Relaxed surfaces of MnWO4 (P2/c)

Miller indices refer to the conventional cell with roughly a = 4.8 Å, b = 5.8 Å, c = 5.0 Å, beta = 91.1°. A slab's termination, or an adsorbate's site, needn't be the most stable one. Unless it was free, the lattice is the bulk crystal's, which may come from another functional.

A (010) slab with Mn8O4 beyond the crystal's formula (24 Mn, 68 O and 16 W atoms), relaxed in r2SCAN+rVV10:
108
Lattice="9.5115 0 0 -0.1761 9.9383 0 0 0 30.7007" pbc="T T F"
O 0.051 3.902 8.852
O 4.718 8.872 8.851
Mn 4.293 0.746 9.123
Mn 0.539 2.084 9.057
Mn 8.96 5.714 9.125
Mn 5.206 7.054 9.055
O 3.568 2.305 9.997
O 8.236 7.273 9.999
O 1.257 0.523 10.08
O 5.925 5.493 10.079
O 6.064 0.764 10.313
O 1.221 5.733 10.313
O 8.471 2.093 10.44
O 3.628 7.063 10.44
Mn 4.769 3.81 10.736
Mn -0.075 8.779 10.737
Mn 0.066 3.979 10.992
Mn 4.734 8.948 10.99
W 2.564 1.203 11.368
W 7.229 6.173 11.368
W 7.252 1.355 11.512
W 2.409 6.324 11.513
O 1.506 2.818 11.751
O 6.172 7.788 11.752
O 6.134 2.874 11.923
O 3.418 4.764 11.893
O 1.291 7.843 11.922
O 8.085 9.733 11.893
O 8.138 4.662 12.063
O 3.296 9.63 12.065
O 1.384 0.325 13.041
O 6.13 0.264 13.005
O 3.488 2.221 12.998
O 1.287 5.233 13.005
O 6.051 5.294 13.041
O 8.155 7.19 12.999
O 8.107 2.23 13.177
O 3.263 7.199 13.177
W 2.369 3.7 13.453
W 7.036 8.67 13.454
W 7.023 3.781 13.601
W 2.179 8.75 13.602
Mn 0.02 1.244 14.321
Mn 4.756 1.212 14.306
Mn -0.088 6.181 14.306
Mn 4.688 6.214 14.321
O 1.17 2.972 14.57
O 3.525 4.467 14.607
O 5.837 7.941 14.571
O 8.192 9.436 14.607
O 5.816 2.995 14.675
O 8.238 4.494 14.732
O 0.972 7.964 14.675
O 3.394 9.463 14.733
O 5.941 0.475 15.968
O 8.364 1.974 16.025
O 1.097 5.444 15.969
O 3.519 6.944 16.025
O 1.143 0.502 16.094
O 3.499 1.997 16.13
O 5.81 5.472 16.094
O 8.166 6.967 16.131
Mn 4.648 3.725 16.379
Mn 9.423 3.757 16.395
Mn 4.58 8.726 16.395
Mn 9.315 8.694 16.38
W 7.156 1.188 17.099
W 2.313 6.157 17.099
W 2.299 1.268 17.247
W 6.966 6.238 17.248
O 6.073 2.739 17.523
O 1.229 7.708 17.524
O 1.181 2.748 17.702
O 3.284 4.644 17.66
O 8.049 4.706 17.696
O 5.847 7.717 17.702
O 7.951 9.614 17.66
O 3.205 9.674 17.696
O 6.039 0.308 18.636
O 1.197 5.276 18.637
O 1.25 0.205 18.808
O 8.044 2.096 18.778
O 5.917 5.174 18.807
O 3.201 7.065 18.778
O 3.163 2.15 18.948
O 7.83 7.12 18.949
W 6.927 3.614 19.188
W 2.083 8.583 19.188
W 2.106 3.765 19.332
W 6.772 8.735 19.333
Mn 4.601 0.99 19.71
Mn 9.269 5.96 19.709
Mn 9.41 1.159 19.964
Mn 4.566 6.128 19.965
O 5.708 2.875 20.261
O 0.864 7.845 20.261
O 8.114 4.206 20.387
O 3.271 9.174 20.388
O 3.411 4.445 20.622
O 8.078 9.415 20.621
O 1.099 2.665 20.702
O 5.768 7.634 20.703
Mn 4.129 2.885 21.646
Mn 0.375 4.224 21.576
Mn 8.796 7.854 21.644
Mn 5.043 9.193 21.577
O 9.284 6.036 21.849
O 4.617 1.066 21.85

A (010) slab with Mn8O6 beyond the crystal's formula (24 Mn, 70 O and 16 W atoms), relaxed in r2SCAN+rVV10:
110
Lattice="9.5115 0 0 -0.1761 9.9383 0 0 0 28.2294" pbc="T T F"
O 3.978 4.867 7.331
Mn 4.103 6.678 7.253
O 4.31 8.656 7.466
O 9.404 3.803 7.598
Mn 4.296 0.573 7.661
Mn 0.335 1.968 7.73
Mn 8.947 5.65 7.895
O 1.146 0.527 8.846
O 3.492 1.969 8.776
O 8.288 7.194 8.927
Mn 4.428 3.939 8.96
O 5.901 0.509 9.06
O 8.259 1.961 9.124
O 6.016 5.402 9.124
O 1.09 5.588 9.136
O 3.515 6.925 9.249
Mn 4.69 8.584 9.547
Mn -0.12 8.835 9.603
Mn 9.352 3.765 9.698
W 2.399 1.244 10.176
W 7.003 1.309 10.245
W 7.199 6.169 10.152
W 2.275 6.196 10.316
O 1.319 2.748 10.592
O 6.04 2.848 10.621
O 3.314 4.62 10.635
O 6.149 7.773 10.586
O 3.251 9.656 10.565
O 1.237 7.783 10.687
O 7.987 9.74 10.695
O 8.19 4.717 10.886
O 1.344 0.279 11.779
O 6.087 0.306 11.823
O 3.387 2.169 11.794
O 6.073 5.308 11.844
O 8.131 7.201 11.831
O 8.075 2.239 11.869
O 1.291 5.247 11.874
O 3.273 7.177 11.899
W 7.021 8.695 12.242
W 2.378 3.696 12.267
W 7.024 3.757 12.348
W 2.191 8.711 12.297
Mn 9.482 1.242 13.049
Mn 4.729 1.229 13.111
Mn 4.685 6.227 13.067
Mn 9.39 6.195 13.116
O 1.137 2.966 13.356
O 5.809 2.983 13.424
O 3.534 4.453 13.402
O 1.029 7.978 13.434
O 5.805 7.974 13.361
O 8.183 9.44 13.404
O 3.42 9.461 13.385
O 8.211 4.458 13.507
O 1.124 5.48 14.723
O 1.153 0.498 14.826
O 5.915 0.478 14.845
O 8.307 1.96 14.796
O 5.802 5.485 14.827
O 3.527 6.955 14.805
O 3.53 1.964 14.868
O 8.199 6.972 14.873
Mn -0.055 3.743 15.114
Mn 4.607 8.709 15.119
Mn 4.65 3.711 15.163
Mn -0.147 8.697 15.18
W 7.144 1.227 15.933
W 2.312 6.181 15.882
W 2.314 1.243 15.987
W 6.958 6.242 15.962
O 6.063 2.762 16.331
O 1.205 2.737 16.398
O 3.263 4.63 16.386
O 8.045 4.691 16.355
O 1.26 7.699 16.36
O 5.949 7.769 16.435
O 3.249 9.633 16.407
O 7.991 9.659 16.451
O 1.146 5.222 17.343
O 1.349 0.199 17.534
O 8.098 2.155 17.542
O 3.186 2.165 17.643
O 6.022 5.318 17.595
O 3.296 7.09 17.608
O 8.016 7.19 17.638
O 6.084 0.282 17.665
W 7.06 3.742 17.913
W 2.332 8.629 17.985
W 2.137 3.77 18.077
W 6.937 8.694 18.053
Mn -0.016 6.173 18.531
Mn 9.455 1.103 18.627
Mn 4.646 1.354 18.683
O 5.82 3.013 18.98
O 8.246 4.35 19.094
O 3.319 4.536 19.105
O 1.076 7.977 19.106
O 3.434 9.43 19.169
O 1.047 2.745 19.302
Mn 4.907 5.999 19.269
O 8.19 9.411 19.383
O 5.843 7.969 19.453
Mn 0.389 4.288 20.335
Mn 9 7.97 20.499
O -0.068 6.135 20.632
Mn 5.039 9.366 20.569
O 5.026 1.283 20.763
O 5.357 5.071 20.899
Mn 5.233 3.26 20.976

A (010) slab with Mn8O2 beyond the crystal's formula (24 Mn, 66 O and 16 W atoms, net moment 4 μB), relaxed in r2SCAN+rVV10:
106
Lattice="9.5115 0 0 -0.1761 9.9383 0 0 0 28.2294" pbc="T T F"
Mn 4.707 0.615 7.59
O 9.291 8.647 7.593
Mn 4.942 6.65 7.756
Mn 8.951 0.533 7.86
Mn 0.314 6.834 7.865
O 8.314 2.081 8.903
O 1.003 5.3 8.881
O 3.593 1.928 9.014
O 1.186 0.515 9.089
O 5.718 5.262 9.053
O 3.403 6.995 9.136
O 5.955 0.362 9.19
O 8.157 6.863 9.195
Mn 9.386 3.72 9.565
Mn 4.619 8.631 9.646
Mn 4.658 3.627 9.666
Mn 9.279 8.662 9.677
W 2.081 6.284 10.145
W 7.266 1.12 10.201
W 2.378 1.227 10.202
W 6.832 6.238 10.221
O 3.155 4.651 10.523
O 1.296 2.735 10.604
O 6.142 2.687 10.586
O 7.956 4.636 10.605
O 3.225 9.638 10.681
O 1.113 7.782 10.795
O 5.882 7.753 10.848
O 8.078 9.593 10.881
O 8.181 2.166 11.755
O 3.4 2.257 11.759
O 5.939 5.224 11.817
O 1.179 5.282 11.752
O 3.206 7.165 11.829
O 1.393 0.312 11.858
O 6.161 0.251 11.88
O 7.951 7.132 11.918
W 7.081 3.706 12.192
W 2.318 3.78 12.199
W 2.218 8.692 12.353
W 6.964 8.66 12.439
Mn 4.756 1.244 13.013
Mn -0.016 1.242 13.056
Mn 4.607 6.238 13.113
Mn 9.375 6.207 13.121
O 1.116 3.032 13.317
O 5.874 2.984 13.334
O 3.481 4.513 13.348
O 8.257 4.433 13.354
O 3.45 9.43 13.426
O 1.028 7.957 13.479
O 8.176 9.412 13.53
O 5.756 7.929 13.554
O 1.159 0.526 14.7
O 3.58 2.009 14.676
O 8.308 1.981 14.75
O 5.886 0.509 14.803
O 5.855 5.425 14.881
O 1.078 5.506 14.875
O 8.22 6.906 14.913
O 3.462 6.955 14.896
Mn -0.039 3.731 15.109
Mn 4.728 3.7 15.116
Mn 4.58 8.694 15.217
Mn 9.351 8.696 15.173
W 2.371 1.278 15.79
W 7.118 1.246 15.876
W 2.254 6.232 16.037
W 7.018 6.158 16.03
O 1.385 2.807 16.311
O 3.174 9.687 16.349
O 6.13 2.774 16.4
O 3.396 4.714 16.413
O 7.943 9.627 16.371
O 8.156 4.656 16.477
O 5.935 7.681 16.47
O 1.154 7.772 16.474
O 1.257 0.345 17.349
O 3.453 2.185 17.381
O 8.223 2.156 17.435
O 6.111 0.301 17.548
O 1.38 5.302 17.625
O 8.039 7.203 17.625
O 3.194 7.251 17.643
O 6.18 5.288 17.706
W 2.503 3.701 18.009
W 6.957 8.711 18.027
W 2.07 8.818 18.028
W 7.255 3.654 18.084
Mn 0.057 1.276 18.553
Mn 4.717 1.308 18.583
Mn 4.678 6.312 18.563
Mn -0.05 6.219 18.664
O 1.178 3.075 19.034
O 3.381 9.576 19.04
O 5.932 2.944 19.094
O 8.149 9.423 19.14
O 3.618 4.677 19.176
O 5.742 8.01 19.216
O 8.332 4.638 19.349
O 1.021 7.858 19.327
Mn 9.021 3.104 20.364
Mn 0.384 9.405 20.369
Mn 4.394 3.288 20.473
O 0.045 1.291 20.636
Mn 4.628 9.323 20.64

A (010) slab (8 Mn, 32 O and 8 W atoms), relaxed in r2SCAN+rVV10:
48
Lattice="4.9699 0 0 0.1685 9.51 0 0 0 24.763" pbc="T T F"
O 4.628 1.241 7.361
O 2.911 3.514 7.361
O 4.712 5.996 7.361
O 2.995 8.269 7.361
Mn 1.242 0 7.822
Mn 1.327 4.755 7.822
W 3.77 2.378 8.432
W 3.854 7.132 8.432
O 2.252 1.334 8.933
O 0.317 3.421 8.934
O 2.336 6.089 8.934
O 0.401 8.176 8.933
O 4.716 1.36 10.11
O 2.824 3.395 10.11
O 4.8 6.115 10.11
O 2.908 8.15 10.11
W 1.285 2.378 10.569
W 1.369 7.132 10.569
Mn 3.727 0 11.335
Mn 3.812 4.755 11.335
O 2.002 1.17 11.685
O 0.567 3.585 11.685
O 2.087 5.925 11.685
O 0.651 8.34 11.685
O 4.487 1.17 13.078
O 3.052 3.585 13.078
O 4.572 5.925 13.078
O 3.136 8.34 13.078
Mn 1.242 0 13.428
Mn 1.327 4.755 13.428
W 3.77 2.378 14.194
W 3.854 7.132 14.194
O 2.231 1.36 14.653
O 0.339 3.395 14.653
O 2.315 6.115 14.653
O 0.423 8.15 14.653
O 4.737 1.334 15.83
O 2.802 3.421 15.829
O 4.821 6.089 15.829
O 2.886 8.176 15.83
W 1.285 2.378 16.331
W 1.369 7.132 16.331
Mn 3.727 0 16.941
Mn 3.812 4.755 16.941
O 2.143 1.241 17.402
O 0.426 3.514 17.402
O 2.227 5.996 17.402
O 0.51 8.269 17.402
